Relaxed structures: MnPb on amorphous HfO2

The learned potential PET-MAD made the oxide and the electrode by melting and quenching. DFT then relaxed the atoms toward forces of 0.1 eV/Å.

A periodic stack of oxide and electrode (Hf42Mn29O84Pb28), relaxed in r2SCAN:
183
Lattice="10.5 0 0 0 10.5 0 0 0 27.4066" pbc="T T T"
O 8.722 3.354 0.143
Hf 3.738 5.993 0.1
Hf 5.27 0.408 0.327
O 6.832 9.478 0.806
O 1.084 2.461 0.871
Hf 6.755 7.335 0.966
O 10.498 8.032 1.109
O 5.375 5.976 1.494
O 8.854 1.038 1.586
O 3.232 4.563 1.597
O 0.455 4.939 1.567
O 2.968 7.144 1.622
O 4.424 9.74 1.727
O 1.701 10.198 1.657
Hf 10.187 9.928 1.933
O 5.863 1.39 2.089
O 8.364 6.705 2.207
Hf 1.783 3.511 2.506
Hf 10.32 6.54 2.517
Hf 2.914 8.946 2.707
O 6.352 7.967 2.886
Hf 6.673 9.946 2.898
Hf 4.124 5.709 3.067
O 8.68 9.147 3.077
O 2.789 1.981 3.423
Hf 8.936 2.159 3.362
O 1.012 7.929 3.512
O 10.379 0.549 3.647
Hf 4.782 1.994 3.675
O 0.169 3.274 3.704
O 5.122 4.035 3.69
O 7.844 3.663 4.104
O 2.412 4.925 4.054
O 3.96 7.523 4.059
O 5.073 0.037 4.198
O 7.665 0.867 4.186
Hf 7.924 7.41 4.224
O 9.505 5.943 4.33
O 2.3 9.896 4.551
Hf 1.283 1.248 5.01
O 6.369 6.357 5.082
O 7.093 9.149 5.067
O 9.684 2.02 5.513
Hf 6.27 4.241 5.47
Hf 9.496 4.197 5.51
O 9.544 8.338 5.482
Hf 1.11 8.468 5.457
Hf 8.972 10.337 5.501
O 5.564 2.212 5.602
Hf 4.501 7.284 5.942
Hf 5.948 0.035 6.037
O 2.269 2.669 6.007
Hf 2.395 4.617 6.083
O 4.429 5.191 6.214
O 0.48 10.311 6.249
O 2.472 7.176 6.274
O 0.522 4.884 6.539
O 7.878 4.408 6.606
O 4.897 9.046 6.774
O 7.72 0.236 6.997
Pb 9.296 3.054 9.114
Pb 3.025 4.52 9.25
Pb 8.061 10.339 9.467
Pb 6.287 5.805 9.592
Pb 9.667 6.255 9.655
Pb 1.702 1.752 10.217
Pb 6.27 2.344 10.19
Pb 2.526 8.377 10.275
Pb 5.738 8.639 10.763
Mn 1.42 5.842 11.232
Mn 0.227 4.034 11.391
Mn 3.705 6.157 11.395
Mn 8.128 4.452 11.479
Mn 4.977 4.178 11.597
Pb 10.162 8.652 11.797
Pb 9.413 1.499 11.935
Mn 2.798 3.938 11.874
Mn 7.842 7.023 12.043
Mn 5.829 6.19 12.455
Mn 9.854 5.949 12.591
Mn 6.984 3.192 12.817
Mn 1.57 2.477 12.912
Mn 1.864 7.133 12.912
Mn 4.112 7.927 12.942
Mn 4.484 2.532 13.014
Pb 2.831 10.48 13.062
Pb 6.195 0.466 13.185
Mn 9.572 3.78 13.315
Mn 6.603 8.363 13.441
Mn 1.288 4.854 13.493
Mn 3.643 5.587 13.613
Mn 7.753 5.323 13.668
Mn 5.606 4.411 14.019
Mn 3.154 3.416 14.283
Mn 8.765 7.406 14.288
Mn 0.489 7.547 14.457
Mn 5.488 6.913 14.62
Pb 9.363 10.096 14.684
Mn 9.921 5.513 14.907
Mn 3.04 7.369 14.973
Pb 0.582 2.743 15.428
Pb 7.824 3.051 15.373
Mn 1.835 5.606 15.433
Mn 7.316 8.217 15.549
Mn 7.3 5.912 15.656
Pb 4.847 9.364 15.949
Pb 1.593 9.39 16.213
Pb 4.515 4.838 16.531
Pb 3.518 1.704 16.564
Pb 9.791 7.351 17.139
Pb 7.815 10.114 17.495
Pb 6.315 2.271 17.875
Pb 1.081 4.522 17.925
Pb 2.926 7.122 17.946
Pb 0.268 0.944 17.952
Pb 8.3 4.725 18.119
Pb 6.274 7.12 18.161
O 5.539 1.897 20.219
O 8.364 0.239 20.648
O 5.683 9.375 21.041
O 0.152 5.574 21.071
O 3.049 4.531 21.201
O 7.669 6.989 21.175
O 4.94 6.82 21.288
Hf 6.566 0.544 21.361
Hf 4.264 2.831 21.353
Hf 1.121 3.885 21.359
Hf 10.06 0.389 21.59
O 2.439 2.088 21.666
O 10.242 2.39 21.733
O 1.456 10.126 21.931
Hf 9.22 6.403 22.145
Hf 6.257 7.932 22.234
O 5.378 4.228 22.296
O 9.828 8.673 22.275
Hf 3.992 5.839 22.618
O 4.684 1.222 22.694
O 7.199 1.892 22.82
O 8.708 4.479 22.854
O 2.217 6.643 23.047
Hf 2.827 0.676 23.127
Hf 1.242 8.402 23.065
O 6.997 9.845 23.286
Hf 6.925 3.769 23.408
O 1.014 3.917 23.365
O 9.669 0.658 23.507
O 3.037 9.27 23.731
O 7.945 7.347 23.783
Hf 9.866 2.755 23.912
O 10.42 6.663 23.901
O 4.949 7.339 23.867
Hf 8.88 9.193 24.24
O 3.414 4.615 24.276
Hf 6.558 0.929 24.66
Hf 1.462 5.468 24.72
O 0.474 9.139 24.704
O 5.544 2.789 24.825
O 2.504 1.576 24.886
O 7.061 5.039 24.937
O 8.072 2.623 25.021
O 9.966 4.433 25.229
Hf 8.773 6.232 25.394
Hf 4.07 8.46 25.373
O 8.106 0.021 25.567
Hf 3.722 3.166 25.659
O 5.171 10.213 25.669
O 0.067 2.059 25.938
O 2.585 6.995 25.892
O 9.095 8.124 26.005
O 2.112 4.299 26.414
O 0.236 6.198 26.513
O 2.418 9.494 26.509
Hf 6.905 3.91 26.579
Hf 0.651 8.236 26.616
O 6.696 1.71 26.903
O 4.922 4.348 26.851
O 5.065 7.477 26.871
Hf 1.729 0.859 26.953
Hf 8.835 1.327 26.95
O 7.673 5.86 27.134
O 3.644 1.623 27.238
Hf 0.147 4.015 27.168
O 10.362 10.322 27.245

A periodic stack of oxide and electrode (Hf42Mn29O84Pb28), relaxed in r2SCAN:
183
Lattice="10.5 0 0 0 10.5 0 0 0 27.0278" pbc="T T T"
Hf 4.959 3.04 0.094
O 6.199 8.692 0.079
O 8.784 7.891 0.277
O 4.119 1.127 0.403
Hf 7.101 10.485 0.379
O 6.679 1.91 0.724
O 0.521 5.627 0.83
Hf 1.978 7.361 0.818
O 3.317 8.957 0.923
O 3.351 3.329 1.399
O 8.775 10.282 1.577
O 1.817 0.818 1.7
O 6.399 6.702 1.745
Hf 4.991 8.225 1.742
O 8.998 3.074 1.766
O 3.607 6.512 1.795
Hf 10.285 1.272 1.895
O 5.624 3.973 1.887
O 0.788 8.312 2.02
O 6.06 9.938 2.167
Hf 9.362 8.292 2.275
Hf 3.568 1.457 2.395
Hf 10.191 4.694 2.482
Hf 7.066 2.781 2.648
O 8.852 6.272 2.581
Hf 3.693 4.741 2.793
O 0.518 2.818 3.094
O 1.705 5.165 3.26
O 5.503 1.565 3.505
O 10.449 0.129 3.636
Hf 6.935 6.404 3.696
O 7.883 8.427 3.768
O 3.168 10.497 3.773
O 8.053 1.357 3.899
O 7.613 4.33 3.917
O 5.337 7.982 3.864
O 3.165 2.827 3.956
Hf 6.702 10.285 4.105
O 5.029 5.257 4.256
O 10.429 7.938 4.257
O 10.22 4.894 4.628
O 2.516 7.806 4.719
Hf 1.483 9.63 4.704
Hf 1.306 3.27 4.867
Hf 1.159 6.322 5.139
Hf 9.537 0.869 5.338
Hf 3.743 1.11 5.515
O 1.511 1.368 5.462
O 7.935 6.462 5.519
Hf 4.259 8.347 5.585
O 5.331 10.207 5.552
O 8.068 10.024 5.727
Hf 8.358 4.437 5.806
O 2.354 4.815 5.824
Hf 9.141 8.165 5.756
O 9.643 2.793 5.914
O 0.034 9.748 6.14
Hf 4.618 4.682 6.231
O 2.932 9.827 6.264
O 6.537 4.202 6.442
O 4.129 2.718 6.519
O 4.568 6.745 6.6
O 10.473 6.87 6.586
Pb 8.187 10.489 9.04
Pb 0.716 4.64 9.3
Pb 4.153 4.827 9.32
Pb 7.892 4.421 9.438
Pb 6.211 7.846 9.423
Pb 9.4 7.59 9.485
Pb 1.033 0.117 9.633
Pb 2.024 7.524 9.805
Pb 5.937 1.893 10.322
Pb 4.149 9.98 10.625
Pb 2.247 2.595 11.171
Mn 5.867 5.691 11.206
Pb 9.034 1.611 11.437
Mn 4.21 7.342 11.391
Mn 8.119 6.312 11.547
Mn 9.722 4.295 11.634
Mn 2.701 5.303 11.607
Mn 7.815 9.167 11.718
Mn 0.131 6.288 11.794
Mn 5.04 3.852 11.994
Mn 7.55 3.993 12.284
Mn 6.255 7.751 12.349
Pb 0.221 9.171 12.34
Mn 6.485 10.419 12.686
Mn 2.249 7.061 12.819
Mn 6.748 2.223 13.198
Mn 4.296 5.861 13.223
Mn 4.38 8.629 13.174
Mn 0.992 4.72 13.302
Mn 8.538 7.69 13.351
Mn 3.135 3.862 13.504
Mn 9.095 5.419 13.518
Mn 6.631 5.742 13.464
Pb 4.188 1.071 13.696
Mn 9.256 3.131 13.695
Mn 0.251 6.959 14.03
Mn 5.313 3.633 14.145
Mn 6.888 8.826 14.293
Pb 1.036 1.873 14.364
Pb 8.293 0.586 14.722
Mn 2.503 5.753 14.657
Mn 5.284 7.446 14.874
Mn 7.718 4.151 15.007
Pb 2.193 8.711 15.044
Mn 7.695 6.468 15.287
Mn 5.564 5.344 15.563
Pb 0.05 5.149 16.065
Pb 9.59 8.506 16.117
Pb 3.031 3.349 16.25
Pb 6.178 2.353 16.521
Pb 4.189 10.146 16.768
Pb 9.419 2.441 16.948
Pb 3.578 6.635 17.074
Pb 6.63 8.266 17.25
Pb 7.546 5.117 17.757
Pb 4.647 4.227 18.728
Pb 2.533 8.622 19.233
O 1.512 2.461 20.303
O 8.578 2.616 20.276
O 6.693 10.117 20.306
Hf 3.329 1.878 20.69
O 5.354 2.361 20.795
O 4.215 7.874 20.779
O 3.587 10.474 20.799
O 0.104 0.188 21.011
Hf 7.17 1.386 21.071
Hf 8.106 4.62 21.127
O 4.774 4.872 21.207
O 7.167 6.347 21.188
Hf 10.369 2.149 21.313
O 10.056 4.52 21.32
O 1.944 5.972 21.31
Hf 5.235 9.511 21.435
O 9.454 7.557 21.818
Hf 3.704 6.341 21.959
O 7.177 3.355 22.394
Hf 0.308 6.089 22.4
Hf 10.176 9.401 22.41
O 8.582 0.985 22.511
O 5.943 0.616 22.644
O 3.365 2.328 22.61
Hf 5.111 3.51 22.62
O 1.315 8.162 22.715
Hf 7.627 7.238 22.896
O 5.835 8.394 23.064
O 0.543 2.27 23.216
O 8.572 5.427 23.259
O 3.492 4.64 23.417
O 8.465 9.068 23.531
O 5.89 5.347 23.76
O 1.027 5.001 23.917
O 3.678 7.193 23.91
Hf 7.199 1.056 24.184
Hf 2.144 3.186 24.19
O 0.217 9.972 24.338
O 5.971 2.693 24.562
Hf 7.478 4.241 24.628
Hf 1.918 8.113 24.642
O 10.388 7.164 24.714
O 8.569 2.548 24.786
Hf 10.321 1.484 25.116
Hf 4.289 5.5 25.121
O 7.396 7.552 25.081
Hf 5.25 8.669 25.074
O 2.043 1.389 25.227
O 3.383 9.436 25.241
Hf 9.277 8.721 25.432
O 6.056 10.481 25.443
O 0.524 3.39 25.715
O 8.525 0.158 25.763
O 3.558 3.734 25.777
Hf 0.186 5.328 25.837
O 2.198 6.423 25.947
O 8.621 5.266 26.071
O 5.01 6.984 26.237
O 6.093 4.712 26.278
O 1.13 8.811 26.461
Hf 2.292 0.131 26.781
Hf 7.098 6.587 26.848
O 0.221 0.896 26.978

A periodic stack of oxide and electrode (Hf42Mn29O84Pb28), relaxed in r2SCAN:
183
Lattice="10.5 0 0 0 10.5 0 0 0 27.0629" pbc="T T T"
O 6.376 0.401 0.069
Hf 2.765 9.554 0.131
O 1.08 0.155 0.211
Hf 1.129 3.731 0.359
O 7.8 2.502 0.701
Hf 5.984 9.062 0.92
O 9.606 5.646 1.144
O 7.071 4.979 1.237
O 10.259 2.628 1.304
O 1.812 5.569 1.289
O 4.798 2.331 1.402
Hf 10.158 0.381 1.584
O 4.394 5.701 1.576
O 7.381 7.523 1.599
O 9.862 8.789 1.698
O 4.024 10.178 1.676
Hf 6.567 1.395 1.841
O 2.095 8.512 1.835
O 2.477 3.21 1.882
Hf 0.497 7.12 1.998
Hf 8.682 3.884 2.052
O 7.347 10.025 2.189
O 5.138 8.057 2.545
O 1.388 0.631 2.653
Hf 6.145 6.174 2.658
Hf 3.419 1.607 2.919
Hf 3.128 4.873 3.042
O 8.102 2.063 3.156
Hf 8.362 8.706 3.339
Hf 3.43 8.649 3.362
O 5.414 1.01 3.547
O 2.276 6.803 3.511
O 7.184 4.559 3.649
O 9.863 4.358 3.656
O 9.687 10.377 3.705
O 9.956 7.144 3.776
O 4.171 3.269 4.019
O 7.385 7.141 4.144
O 4.749 5.837 4.179
O 3.286 10.461 4.271
Hf 1.076 0.214 4.605
O 1.922 2.128 4.628
O 1.951 4.686 4.767
Hf 8.384 1.242 4.946
Hf 8.668 5.649 4.866
O 7.402 9.938 4.912
O 1.468 8.77 5.037
Hf 5.3 0.103 5.306
O 4.807 8.531 5.254
Hf 6.392 3.752 5.406
Hf 1.434 6.721 5.381
Hf 0.274 3.489 5.498
O 10.244 1.397 5.711
O 8.56 3.47 5.664
O 6.618 1.754 5.836
Hf 3.214 3.076 6.018
Hf 4.973 6.615 6.017
O 6.962 5.567 6.117
O 10.321 5.61 6.054
O 4.076 1.32 6.416
O 4.757 4.342 6.441
O 3.054 6.645 6.461
O 1.528 3.334 7.006
Pb 9.73 8.326 8.708
Pb 4.141 10.405 8.706
Pb 5.807 7.621 9.057
Pb 3.931 4.503 9.623
Pb 0.596 5.359 9.802
Pb 1.309 10.445 10.057
Pb 3.071 7.676 10.45
Pb 7.699 9.95 10.434
Pb 5.353 1.928 10.662
Pb 7.999 6.256 10.827
Pb 8.743 2.943 11.001
Pb 1.675 2.819 11.224
Mn 5.006 6 11.711
Mn 6.358 4.244 11.829
Pb 0.109 7.858 11.764
Mn 5.995 8.267 11.948
Mn 2.44 5.607 12.244
Mn 3.904 3.998 12.522
Pb 3.821 10.056 12.586
Mn 10.498 4.951 12.73
Mn 6.645 0.369 12.771
Pb 9.846 0.455 12.764
Mn 8.033 8.586 13.019
Mn 6.001 2.521 13.239
Mn 7.975 4.461 13.349
Mn 6.771 6.702 13.332
Mn 4.091 7.194 13.265
Mn 10.101 3.138 13.798
Mn 1.982 3.704 13.787
Mn 5.48 4.835 13.945
Mn 9.195 6.359 13.948
Mn 1.396 6.811 13.937
Mn 7.999 1.906 14.051
Mn 5.915 8.926 14.091
Mn 3.233 5.368 14.454
Mn 7.897 10.108 14.602
Pb 2.154 1.205 14.754
Mn 4.198 3.096 14.759
Mn 0.744 5.274 14.972
Mn 5.286 6.756 15.142
Pb 10.318 8.713 15.153
Mn 6.746 3.333 15.331
Mn 7.623 7.793 15.343
Mn 9.066 4.015 15.415
Mn 7.358 5.601 15.411
Pb 5.495 0.742 15.505
Pb 3.283 8.489 15.696
Mn 5.109 4.704 16.166
Pb 8.517 1.55 16.759
Pb 0.818 3.118 16.891
Pb 2.667 5.766 17.193
Pb 9.643 6.186 17.157
Pb 1.25 10.402 17.483
Pb 3.976 2.649 17.661
Pb 6.06 7.131 17.661
Pb 8.539 9.099 17.771
Pb 7.235 4.12 18.021
O 4.22 3.863 20.527
O 0.976 6.164 20.511
O 4.045 7.439 20.61
O 0.824 9.633 20.774
O 1.28 2.5 20.865
O 6.598 5.751 20.993
O 9.384 4.146 21.112
O 6.484 2.232 21.237
Hf 0.843 4.356 21.387
Hf 4.471 5.643 21.415
Hf 0.57 7.78 21.505
O 9.076 7.829 21.476
Hf 0.569 0.844 21.699
Hf 7.555 4.014 21.678
O 6.357 9.37 21.734
O 3.591 0.443 21.87
O 9.132 0.872 21.946
Hf 4.545 2.468 21.938
Hf 4.231 8.897 21.937
Hf 7.283 7.441 22.027
O 2.722 5.075 22.435
Hf 7.199 0.73 22.535
O 2.299 8.363 22.703
O 5.43 4.241 22.846
O 5.197 7.067 22.888
O 7.966 5.493 23.216
O 5.415 1.243 23.413
O 0.522 4.116 23.383
O 0.276 6.831 23.422
O 1.37 0.967 23.541
O 7.658 2.867 23.536
O 3.398 2.731 23.831
O 7.331 8.085 23.94
O 4.519 9.3 23.978
Hf 3.471 0.59 24.058
Hf 2.368 4.435 24.313
O 7.728 0.196 24.45
Hf 6.59 4.357 24.52
Hf 9.735 5.357 24.471
Hf 1.555 7.955 24.562
O 10.399 9.374 24.56
Hf 5.47 7.743 24.812
O 3.142 6.487 24.852
O 2.277 9.753 25.167
Hf 8.594 9.041 25.286
Hf 0.478 0.801 25.397
O 9.675 2.252 25.379
O 5.957 2.883 25.741
O 8.286 4.621 25.742
O 0.827 4.979 25.746
O 5.999 5.95 25.69
O 9.272 7.065 25.68
Hf 7.827 1.719 25.857
O 3.903 0.701 26.111
O 1.858 2.396 26.117
O 3.359 4.396 26.297
O 6.953 8.269 26.369
Hf 4.191 2.553 26.611
O 1.728 7.7 26.643
O 9.113 0.102 26.674
O 4.396 8.14 26.766
Hf 3.247 6.317 26.974
Hf 7.855 6.287 26.963

A periodic stack of oxide and electrode (Hf42Mn29O84Pb28), relaxed in r2SCAN:
183
Lattice="10.5 0 0 0 10.5 0 0 0 27.0768" pbc="T T T"
O 9.929 0.084 0.032
O 9.104 8.206 0.215
O 4.956 0.035 0.289
Hf 3.581 1.624 0.532
Hf 3.744 6.763 0.604
Hf 7.588 6.901 0.679
O 1.629 0.975 0.787
O 4.708 4.996 0.928
O 8.944 2.477 1.031
O 9.464 5.846 1.035
O 0.663 3.936 1.232
O 7.448 10.095 1.169
O 5.617 7.461 1.316
O 5.953 2.659 1.44
O 3.356 8.607 1.406
O 2.008 6.038 1.517
O 7.195 4.95 1.662
O 0.886 9.095 1.806
Hf 5.375 9.45 1.899
Hf 7.45 1.437 2.121
Hf 9.397 9.191 2.072
O 3.35 3.018 2.247
Hf 9.202 4.167 2.215
O 3.745 0.431 2.425
O 7.934 7.809 2.516
Hf 5.477 4.503 2.814
Hf 2.011 4.477 2.895
Hf 2.424 9.429 3.085
O 8.979 0.299 3.205
O 6.133 0.398 3.357
O 3.774 5.513 3.371
O 7.898 2.928 3.461
O 0.188 3.329 3.568
O 4.596 8.812 3.727
O 9.032 5.381 3.851
Hf 3.874 1.797 4.009
O 9.904 8.462 4.027
O 1.819 0.618 4.126
O 6.108 6.091 4.175
O 5.458 3.084 4.34
Hf 7.892 7.011 4.323
O 1.24 5.461 4.588
O 2.304 8.061 4.624
O 2.59 3.199 4.829
Hf 4.269 7.002 4.851
Hf 0.716 2.09 4.96
O 7.433 8.815 5.064
Hf 8.926 10.17 5.199
Hf 5.634 9.855 5.303
O 9.338 1.652 5.435
Hf 7.312 2.564 5.357
O 4.247 0.718 5.577
Hf 0.528 7.794 5.635
Hf 9.83 4.943 5.7
O 9.156 6.82 5.942
O 7.139 0.638 5.989
O 8.14 4.062 6.234
O 5.044 8.217 6.229
O 3.889 5.72 6.282
Hf 2.231 4.743 6.351
O 10.425 9.512 6.354
O 0.577 3.447 6.471
O 0.884 6.147 6.885
Pb 5.215 3.378 8.248
Pb 5.975 6.519 8.545
Pb 9.041 7.916 9.093
Pb 2.322 4.165 9.498
Pb 8.59 0.486 9.872
Pb 3.154 7.487 9.932
Pb 3.598 0.889 10.104
Pb 5.925 9.246 10.595
Pb 0.806 9.889 10.814
Pb 6.344 2.327 10.899
Pb 9.989 3.245 11.037
Pb 4.699 5.012 11.318
Pb 7.606 6.101 11.364
Pb 0.254 6.592 11.45
Mn 8.459 8.859 11.861
Pb 2.53 2.792 12.41
Mn 9.465 0.475 12.684
Mn 6.984 0.219 12.911
Mn 8.146 2.333 12.854
Mn 6.797 8.317 13.138
Pb 2.985 7.074 13.208
Mn 1.367 0.455 13.293
Mn 9.32 4.832 13.422
Mn 0.133 8.736 13.394
Pb 4.106 10.167 13.401
Mn 0.876 4.523 13.668
Mn 8.745 7.083 13.717
Mn 10.444 2.331 13.846
Mn 8.563 9.404 14.087
Pb 5.727 2.317 14.497
Pb 6.405 5.58 14.599
Mn 0.588 6.548 14.55
Mn 8.35 1.155 14.777
Mn 10.48 0.073 14.923
Mn 8.379 3.441 14.867
Mn 1.74 8.975 14.878
Mn 6.529 9.961 15.051
Mn 7.444 7.9 15.512
Mn 10.426 4.074 15.616
Mn 9.066 5.894 15.624
Pb 2.756 4.938 15.69
Mn 10.043 8.257 15.747
Pb 2.152 1.524 15.92
Pb 4.592 8.326 16.079
Mn 9.8 1.854 16.406
Mn 8.54 9.965 16.449
Mn 1.835 7.668 16.55
Mn 0.27 6.107 16.965
Pb 6.537 1.041 17.341
Mn 0.346 9.904 17.289
Pb 7.964 4.11 17.55
Pb 8.314 7.526 18.012
Mn 9.321 0.753 18.113
Pb 0.624 3.487 18.301
Pb 2.855 9.74 18.294
Mn 0.48 8.044 18.354
Pb 2.636 6.012 18.604
O 9.215 1.036 20.03
O 0.501 8.11 20.302
O 8.374 3.971 20.52
Hf 0.074 10.056 20.535
O 3.492 7.42 21.024
O 1.509 5.348 21.093
O 5.599 5.266 21.127
O 6.139 1.904 21.184
O 3.135 3.4 21.209
Hf 8.121 2.205 21.328
O 6.301 8.744 21.319
O 8.696 6.911 21.491
Hf 3.727 5.54 21.647
Hf 7.438 5.258 21.719
O 3.61 0.053 21.8
Hf 0.198 6.669 21.78
Hf 4.342 1.975 21.913
O 9.187 9.623 21.871
Hf 4.494 8.694 22.135
O 0.989 0.196 22.221
Hf 1.288 3.648 22.264
O 10.043 2.406 22.554
Hf 7.692 8.42 22.635
O 7.576 3.68 22.986
O 10.226 4.895 22.971
O 7.884 1.168 23.203
O 4.362 6.663 23.31
O 1.035 7.418 23.335
O 4.872 3.184 23.426
O 2.535 4.942 23.433
O 7.274 6.503 23.424
Hf 9.837 0.369 23.535
O 2.339 2.321 23.546
Hf 2.49 0.242 23.749
O 5.907 8.694 23.836
O 3.269 8.891 23.876
O 4.665 0.719 23.958
Hf 6.371 2.009 24.29
Hf 9.22 3.574 24.291
O 8.718 9.315 24.34
Hf 2.572 6.974 24.497
O 0.805 10.179 24.8
Hf 5.938 6.734 24.872
Hf 3.402 3.724 24.969
O 9.887 1.836 25.106
O 5.024 4.978 25.35
Hf 4.96 9.736 25.43
O 6.693 0.417 25.535
O 7.495 3.156 25.514
O 10.335 4.288 25.834
O 3.013 0.009 25.899
O 4.215 7.652 25.875
O 2.557 5.463 25.983
O 4.817 2.574 26.104
O 7.214 5.725 26.186
O 6.737 8.272 26.194
Hf 8.18 9.733 26.227
O 2.251 2.761 26.337
O 1.404 7.644 26.282
Hf 1.29 9.66 26.794
Hf 6.172 4.036 26.852
Hf 0.245 2.253 26.972
Hf 0.684 5.711 27.055

A periodic stack of oxide and electrode (Hf42Mn29O84Pb28), relaxed in r2SCAN:
183
Lattice="10.5 0 0 0 10.5 0 0 0 27.2452" pbc="T T T"
Hf 6.559 4.084 0.078
Hf 1.738 1.527 0.247
O 8.426 5.346 0.529
Hf 0.445 8.704 0.581
Hf 8.374 1.277 0.727
O 10.277 2.161 0.757
O 6.405 2.194 1.096
O 1.801 10.191 1.139
O 9.569 10.011 1.309
O 0.458 4.756 1.358
O 2.025 7.76 1.55
O 7.42 7.427 1.664
O 2.934 5.41 1.802
O 4.525 9.724 1.75
O 7.239 10.295 1.898
O 6.258 4.782 1.999
O 10.114 7.483 2.035
O 1.911 2.357 2.175
O 8.461 3.189 2.235
Hf 8.094 5.552 2.579
Hf 10.46 3.219 2.685
Hf 1.303 6.151 2.67
Hf 8.569 8.78 2.737
Hf 2.81 9.219 2.754
O 4.619 1.537 3.117
Hf 6.235 3.035 3.078
Hf 5.818 10.418 3.288
O 9.962 5.144 3.586
O 2.023 0.236 3.866
Hf 2.904 2.333 3.877
O 8.32 6.974 4.014
O 1.692 4.103 4.072
O 1.975 7.677 4.088
O 7.016 1.509 4.193
O 9.962 2.037 4.242
O 4.414 9.152 4.189
O 4.627 3.637 4.344
O 9.635 9.566 4.318
O 7.526 4.308 4.399
O 7.021 9.134 4.399
Hf 0.443 0.475 5.169
Hf 9.138 5.816 5.47
Hf 8.205 2.511 5.606
O 1.818 2.054 5.67
Hf 5.294 8.129 5.725
O 5.781 6.233 5.788
O 0.681 6.024 5.973
Hf 1.723 7.776 6.049
Hf 8.334 9.278 5.996
Hf 1.354 4.026 6.103
Hf 5.163 4.4 6.1
O 9.623 3.922 6.238
O 8.998 0.707 6.348
O 0.878 9.471 6.429
O 6.598 3.095 6.614
O 3.199 4.487 6.578
O 8.97 7.497 6.551
O 3.561 7.938 6.627
O 6.51 9.101 6.939
Pb 3.423 0.945 9.308
Pb 1.224 3.194 9.335
Pb 4.97 4.157 9.401
Pb 5.872 8.966 9.456
Pb 3.313 6.965 9.844
Pb 8.367 4.054 10.233
Pb 9.119 8.61 10.151
Pb 0.333 6.04 10.287
Pb 6.477 1.425 10.367
Pb 9.64 1.146 10.902
Pb 1.765 9.475 11.018
Pb 6.401 6.525 11.219
Mn 3.961 2.629 11.526
Mn 1.754 1.935 11.668
Mn 1.854 4.29 11.923
Mn 3.962 4.936 11.903
Mn 6.136 3.791 12.061
Mn 1.958 6.676 12.514
Mn 3.993 7.166 12.739
Mn 10.149 3.066 12.836
Mn 7.825 2.562 12.862
Pb 5.148 9.522 12.919
Mn 5.679 1.583 13.017
Pb 9.97 8.034 13.146
Mn 3.298 1.097 13.229
Mn 0.915 0.648 13.271
Pb 8.423 5.151 13.617
Mn 4.377 3.319 13.682
Mn 5.517 5.512 13.714
Mn 1.94 2.972 13.777
Mn 2.221 9.173 13.765
Mn 2.942 5.162 14.014
Mn 0.65 5.104 14.24
Mn 10.049 2.059 14.499
Mn 6.495 3.307 14.525
Mn 1.817 7.257 14.728
Pb 7.556 0.729 14.926
Mn 4.051 7.432 14.875
Mn 1.921 1.05 15.18
Mn 4.496 1.326 15.159
Mn 3.515 9.791 15.242
Mn 4.709 4.924 15.599
Mn 0.727 3.653 15.652
Pb 10.447 9.535 15.748
Mn 3.031 3.232 15.769
Mn 2.611 5.491 16.163
Pb 6.829 6.544 16.172
Pb 8.628 3.655 16.733
Pb 10.337 6.401 16.764
Pb 5.77 9.394 16.831
Pb 5.512 2.89 17.307
Pb 2.642 8.024 17.422
Pb 0.296 1.493 17.641
Pb 3.269 0.744 17.748
Pb 1.709 4.196 18.348
Pb 4.584 5.739 18.38
Pb 7.732 1.079 18.53
O 7.651 5.585 19.877
O 3.207 2.236 20.618
O 0.87 6.564 20.689
Hf 7.579 7.254 20.864
O 5.637 7.541 20.924
O 7.974 1.894 20.966
O 9.238 8.472 20.992
O 9.821 4.08 21.091
O 2.664 8.915 21.144
O 0.439 10.418 21.102
Hf 2.433 0.497 21.163
Hf 7.88 4.05 21.226
O 4.513 0.092 21.343
O 7.071 9.966 21.262
O 5.803 3.302 21.366
Hf 0.72 8.323 21.46
Hf 0.989 4.852 21.644
Hf 6.157 1.238 21.861
O 3.157 5.199 21.882
Hf 8.922 10.471 21.938
Hf 4.599 8.72 22.016
Hf 3.883 3.325 22.084
O 7.79 6.065 22.393
O 1.663 3.025 22.477
O 2.248 0.431 23.179
O 9.794 1.364 23.319
O 4.751 1.908 23.317
O 7.966 3.746 23.266
O 7.333 0.916 23.469
O 1.044 5.745 23.503
O 0.793 8.361 23.47
O 8.824 9.318 23.549
O 3.424 7.918 23.634
O 5.628 9.156 23.733
Hf 3.125 5.791 23.84
O 5.233 6.058 23.762
Hf 0.97 1.983 24.011
Hf 7.146 5.45 24.215
O 3.438 3.849 24.279
Hf 2.194 9.437 24.634
Hf 8.324 2.327 24.684
O 7.245 7.534 24.795
Hf 7.362 9.726 24.773
O 10.193 3.149 25.046
Hf 0.008 7.017 24.96
O 6.432 3.537 25.162
Hf 5.101 7.636 25.169
Hf 4.694 2.498 25.294
O 8.952 5.652 25.301
O 1.348 0.645 25.601
O 5.898 0.849 25.671
O 3.533 6.367 25.811
O 3.826 9.233 25.878
O 8.422 0.575 26.05
O 1.27 8.336 25.974
O 0.903 5.79 26.252
O 6.232 5.913 26.306
O 9.407 8.08 26.443
O 6.308 8.809 26.595
O 8.275 3.056 26.683
O 1.724 3.39 26.66
O 3.67 1.395 26.814
Hf 10.101 4.257 26.778
O 4.526 3.893 26.933
Hf 7.724 7.145 26.927
Hf 4.932 10.322 27.091
Hf 2.832 5.005 27.156
